Relaxed structures from a DFT study of the reaction Si3H8(g) + H* → Si2H5* + SiH4(g) (exchange with a surface group; the molecule's Si atom gives one of its own H atoms to the leaving group, and takes the surface's) at a surface Ge atom on H-covered Ge(111)

They can include metastable forms and reference structures, such as a clean host or a free molecule. Learned potentials proposed many of the starting structures, and made any amorphous part.

A slab (Ge72H26Si3), relaxed in r2SCAN+rVV10 with the first 27 atoms held:
101
Lattice="12.0007 0 0 -6.0004 10.3929 0 0 0 32.5" pbc="T T F"
H 0 0 6
H 4 0 6
H 8.001 0 6
H -2 3.464 6
H 2 3.464 6
H 6 3.464 6
H -4 6.929 6
H 0 6.929 6
H 4 6.929 6
Ge 0 0 7.54
Ge 4 0 7.54
Ge 8.001 0 7.54
Ge -2 3.464 7.54
Ge 2 3.464 7.54
Ge 6 3.464 7.54
Ge -4 6.929 7.54
Ge 0 6.929 7.54
Ge 4 6.929 7.54
Ge 0 2.309 8.357
Ge 4 2.309 8.357
Ge 8.001 2.309 8.357
Ge -2 5.774 8.357
Ge 2 5.774 8.357
Ge 6 5.774 8.357
Ge -4 9.238 8.357
Ge 0 9.238 8.357
Ge 4 9.238 8.357
Ge 0.002 2.307 10.794
Ge 4.003 2.308 10.795
Ge 8.003 2.308 10.795
Ge -1.999 5.771 10.794
Ge 2.004 5.771 10.795
Ge 6.003 5.772 10.795
Ge -3.998 9.237 10.794
Ge 0.002 9.238 10.794
Ge 4.003 9.237 10.794
Ge 2.004 1.152 11.612
Ge 6.004 1.154 11.615
Ge 10.004 1.152 11.613
Ge 0.003 4.616 11.607
Ge 4.006 4.616 11.614
Ge 8.003 4.616 11.615
Ge -1.997 8.081 11.609
Ge 2.004 8.081 11.608
Ge 6.005 8.081 11.612
Ge 2.006 1.149 14.058
Ge 6.006 1.153 14.063
Ge 10.006 1.151 14.059
Ge 0.005 4.615 14.051
Ge 4.009 4.614 14.061
Ge 8.004 4.614 14.062
Ge -1.994 8.078 14.053
Ge 2.005 8.08 14.052
Ge 6.007 8.079 14.058
Ge -1.991 3.461 14.874
Ge 2.005 3.46 14.869
Ge 6.008 3.459 14.894
Ge -3.991 6.924 14.875
Ge 0.008 6.923 14.867
Ge 4.005 6.925 14.87
Ge -5.993 10.388 14.877
Ge -1.992 10.385 14.874
Ge 2.007 10.387 14.876
Ge -1.989 3.46 17.314
Ge 2.004 3.46 17.308
Ge 6.01 3.458 17.344
Ge -3.988 6.925 17.316
Ge 0.01 6.922 17.305
Ge 4.005 6.925 17.309
Ge -5.991 10.386 17.319
Ge -1.991 10.381 17.315
Ge 2.008 10.385 17.318
Ge 0.01 2.303 18.099
Ge 3.998 2.297 18.089
Ge 8.021 2.299 18.103
Ge -1.985 5.769 18.096
Ge 2.009 5.767 18.094
Ge 6.008 5.78 18.094
Ge -3.99 9.231 18.104
Ge 0.01 9.225 18.097
Ge 4.01 9.23 18.099
H 0.015 2.306 19.641
H 3.954 2.284 19.629
H 8.058 2.285 19.642
H -1.968 5.776 19.637
H 2.006 5.766 19.636
H 6 5.824 19.634
H -3.985 9.229 19.646
H 0.009 9.204 19.639
H 4.012 9.222 19.642
H 6.138 1.211 20.935
H 7.991 4.507 21.006
H 4.271 4.432 21.099
H 4.013 0.922 22.039
Si 5.331 1.604 22.118
Si 5.107 3.931 22.222
Si 7.215 4.946 22.193
H 7.109 6.428 22.167
H 6.037 1.134 23.339
H 7.962 4.543 23.413
H 4.42 4.29 23.494

A slab (Ge72H26Si3), relaxed in r2SCAN+rVV10 with the first 27 atoms held:
101
Lattice="12.0007 0 0 -6.0004 10.3929 0 0 0 32.5" pbc="T T F"
H 0 0 6
H 4 0 6
H 8.001 0 6
H -2 3.464 6
H 2 3.464 6
H 6 3.464 6
H -4 6.929 6
H 0 6.929 6
H 4 6.929 6
Ge 0 0 7.54
Ge 4 0 7.54
Ge 8.001 0 7.54
Ge -2 3.464 7.54
Ge 2 3.464 7.54
Ge 6 3.464 7.54
Ge -4 6.929 7.54
Ge 0 6.929 7.54
Ge 4 6.929 7.54
Ge 0 2.309 8.357
Ge 4 2.309 8.357
Ge 8.001 2.309 8.357
Ge -2 5.774 8.357
Ge 2 5.774 8.357
Ge 6 5.774 8.357
Ge -4 9.238 8.357
Ge 0 9.238 8.357
Ge 4 9.238 8.357
Ge 0.001 2.309 10.795
Ge 4.004 2.309 10.795
Ge 8.003 2.308 10.794
Ge -1.997 5.772 10.794
Ge 2.003 5.773 10.795
Ge 6.004 5.773 10.794
Ge -3.997 9.236 10.794
Ge 0.004 9.237 10.795
Ge 4.002 9.237 10.795
Ge 2.004 1.152 11.606
Ge 6.006 1.152 11.612
Ge 10.003 1.152 11.613
Ge 0.004 4.618 11.612
Ge 4.005 4.618 11.612
Ge 8.005 4.617 11.611
Ge -1.994 8.081 11.609
Ge 2.005 8.081 11.615
Ge 6.004 8.081 11.61
Ge 2.007 1.151 14.048
Ge 6.01 1.151 14.059
Ge 10.006 1.151 14.059
Ge 0.006 4.617 14.059
Ge 4.009 4.617 14.059
Ge 8.008 4.615 14.057
Ge -1.991 8.081 14.055
Ge 2.008 8.08 14.064
Ge 6.006 8.08 14.056
Ge -1.992 3.46 14.877
Ge 2.009 3.457 14.867
Ge 6.01 3.459 14.875
Ge -3.991 6.926 14.867
Ge 0.008 6.925 14.881
Ge 4.011 6.925 14.883
Ge -5.99 10.39 14.869
Ge -1.993 10.39 14.867
Ge 2.009 10.387 14.886
Ge -1.99 3.459 17.318
Ge 2.011 3.454 17.305
Ge 6.013 3.458 17.316
Ge -3.988 6.927 17.305
Ge 0.007 6.925 17.326
Ge 4.017 6.924 17.328
Ge -5.986 10.39 17.308
Ge -1.994 10.391 17.305
Ge 2.012 10.385 17.332
Ge 0.014 2.303 18.096
Ge 4.012 2.304 18.096
Ge 8.013 2.304 18.106
Ge -1.994 5.768 18.099
Ge 2.012 5.76 18.085
Ge 6.023 5.766 18.096
Ge -3.987 9.233 18.094
Ge 0 9.238 18.101
Ge 4.023 9.236 18.105
H 0.022 2.298 19.639
H 4.009 2.299 19.638
H 8.015 2.31 19.649
H 2.013 5.722 19.624
H -2.014 5.769 19.64
H 6.051 5.766 19.636
H -3.983 9.229 19.637
H 4.059 9.249 19.646
H -0.033 9.253 19.642
H 1.97 8.142 20.75
H 0.1 4.981 21.34
H 3.958 5.018 21.315
H 5.166 7.013 21.937
H -1.132 6.9 22.129
Si 2.01 7.434 22.057
Si 3.975 6.179 22.242
Si 0.106 6.1 22.316
H 2.011 8.468 23.129
H 4.097 5.666 23.631
H 0.098 5.529 23.688

A slab (Ge72H26Si3), relaxed in r2SCAN+rVV10 with the first 27 atoms held:
101
Lattice="12.0007 0 0 -6.0004 10.3929 0 0 0 32.5" pbc="T T F"
H 0 0 6
H 4 0 6
H 8.001 0 6
H -2 3.464 6
H 2 3.464 6
H 6 3.464 6
H -4 6.929 6
H 0 6.929 6
H 4 6.929 6
Ge 0 0 7.54
Ge 4 0 7.54
Ge 8.001 0 7.54
Ge -2 3.464 7.54
Ge 2 3.464 7.54
Ge 6 3.464 7.54
Ge -4 6.929 7.54
Ge 0 6.929 7.54
Ge 4 6.929 7.54
Ge 0 2.309 8.357
Ge 4 2.309 8.357
Ge 8.001 2.309 8.357
Ge -2 5.774 8.357
Ge 2 5.774 8.357
Ge 6 5.774 8.357
Ge -4 9.238 8.357
Ge 0 9.238 8.357
Ge 4 9.238 8.357
Ge 0.002 2.309 10.795
Ge 4.003 2.308 10.794
Ge 8.003 2.308 10.794
Ge -1.997 5.772 10.795
Ge 2.002 5.772 10.795
Ge 6.003 5.772 10.794
Ge -3.996 9.237 10.794
Ge 0.002 9.237 10.794
Ge 4 9.237 10.795
Ge 2.004 1.152 11.61
Ge 6.004 1.153 11.612
Ge 10.005 1.153 11.612
Ge 0.004 4.618 11.616
Ge 4.004 4.617 11.611
Ge 8.005 4.616 11.612
Ge -1.994 8.08 11.614
Ge 2.001 8.08 11.614
Ge 6.005 8.083 11.605
Ge 6.007 8.083 14.048
Ge 2.007 1.15 14.055
Ge 6.006 1.151 14.058
Ge 10.007 1.152 14.057
Ge 0.006 4.618 14.063
Ge 4.007 4.615 14.057
Ge 8.007 4.615 14.057
Ge -1.991 8.078 14.061
Ge 2.002 8.078 14.062
Ge -1.992 3.46 14.878
Ge 2.008 3.458 14.874
Ge 6.008 3.46 14.877
Ge -3.995 6.926 14.867
Ge 0.006 6.923 14.897
Ge 4.012 6.927 14.863
Ge -5.993 10.388 14.873
Ge -1.993 10.388 14.876
Ge 2.008 10.389 14.875
Ge -1.992 3.458 17.32
Ge 2.01 3.454 17.314
Ge 6.01 3.46 17.318
Ge -3.996 6.926 17.305
Ge 0.007 6.923 17.347
Ge 4.017 6.927 17.299
Ge -5.992 10.387 17.313
Ge -1.992 10.388 17.316
Ge 2.01 10.388 17.315
Ge 0.01 2.301 18.1
Ge 4.011 2.303 18.101
Ge 8.01 2.303 18.102
Ge -2.007 5.767 18.101
Ge 2.028 5.766 18.08
Ge 6.01 5.77 18.096
Ge -3.991 9.231 18.096
Ge 0.011 9.24 18.107
Ge 4.011 9.231 18.095
H 0.015 2.283 19.641
H 4.011 2.305 19.643
H 8.012 2.3 19.644
H -2.061 5.763 19.641
H 2.095 5.757 19.619
H 6.01 5.777 19.638
H -3.988 9.223 19.639
H 4.012 9.22 19.637
H 0.014 9.27 19.648
H 0.113 4.652 20.92
H -0.049 7.051 20.988
H 3.31 6.821 21.71
Si 0.263 5.842 21.801
H 3.062 4.611 22.649
Si 2.467 5.972 22.591
H -2.657 5.54 23.045
Si -1.27 5.681 23.558
H 2.492 6.553 23.958
H -0.955 4.501 24.402
H -1.197 6.899 24.405

A slab (Ge72H22Si2), relaxed in r2SCAN+rVV10 with the first 27 atoms held:
96
Lattice="12.0007 0 0 -6.0004 10.3929 0 0 0 32.5" pbc="T T F"
H 0 0 6
H 4 0 6
H 8.001 0 6
H -2 3.464 6
H 2 3.464 6
H 6 3.464 6
H -4 6.929 6
H 0 6.929 6
H 4 6.929 6
Ge 0 0 7.54
Ge 4 0 7.54
Ge 8.001 0 7.54
Ge -2 3.464 7.54
Ge 2 3.464 7.54
Ge 6 3.464 7.54
Ge -4 6.929 7.54
Ge 0 6.929 7.54
Ge 4 6.929 7.54
Ge 0 2.309 8.357
Ge 4 2.309 8.357
Ge 8.001 2.309 8.357
Ge -2 5.774 8.357
Ge 2 5.774 8.357
Ge 6 5.774 8.357
Ge -4 9.238 8.357
Ge 0 9.238 8.357
Ge 4 9.238 8.357
Ge 0.002 2.309 10.795
Ge 4.002 2.308 10.794
Ge 8.003 2.308 10.794
Ge -1.997 5.772 10.795
Ge 2.002 5.772 10.795
Ge 6.002 5.772 10.794
Ge -3.997 9.238 10.794
Ge 0.003 9.237 10.794
Ge 4.001 9.237 10.794
Ge 2.004 1.155 11.613
Ge 6.004 1.153 11.612
Ge 10.004 1.153 11.611
Ge 0.005 4.617 11.614
Ge 4.003 4.616 11.612
Ge 8.004 4.617 11.61
Ge -1.995 8.081 11.611
Ge 2.003 8.081 11.612
Ge 6.005 8.081 11.606
Ge 6.009 8.079 14.049
Ge 2.006 1.155 14.06
Ge 6.007 1.151 14.058
Ge 10.005 1.152 14.057
Ge 0.007 4.616 14.062
Ge 4.006 4.615 14.059
Ge 8.005 4.616 14.055
Ge -1.991 8.08 14.058
Ge 2.006 8.08 14.058
Ge -1.994 3.461 14.874
Ge 2.008 3.463 14.887
Ge 6.008 3.46 14.876
Ge -3.991 6.925 14.869
Ge 0.01 6.924 14.88
Ge 4.011 6.925 14.867
Ge -5.993 10.386 14.866
Ge -1.993 10.389 14.874
Ge 2.007 10.388 14.878
Ge -1.994 3.459 17.314
Ge 2.007 3.461 17.335
Ge 6.01 3.459 17.317
Ge -3.992 6.924 17.309
Ge 0.015 6.921 17.324
Ge 4.003 6.915 17.306
Ge -5.994 10.379 17.303
Ge -1.992 10.387 17.315
Ge 2.01 10.386 17.32
Ge 0.002 2.292 18.089
Ge 4.013 2.301 18.104
Ge 8.011 2.303 18.1
Ge -1.992 5.769 18.096
Ge 2.011 5.767 18.144
Ge 6.011 5.77 18.094
Ge -3.992 9.232 18.095
Ge 0.009 9.233 18.103
Ge 4.011 9.224 18.094
H -0.019 2.26 19.628
H 4.024 2.298 19.647
H 8.015 2.304 19.643
H -1.998 5.772 19.639
H 6.031 5.772 19.635
H -3.994 9.23 19.637
H 0.002 9.247 19.644
H 4.022 9.223 19.636
Si 2.164 5.942 20.522
H 3.61 5.886 20.876
H 1.664 7.294 20.899
H -0.406 4.292 21.448
H 1.623 2.974 21.487
Si 1.044 4.312 21.768
H 1.212 4.607 23.215
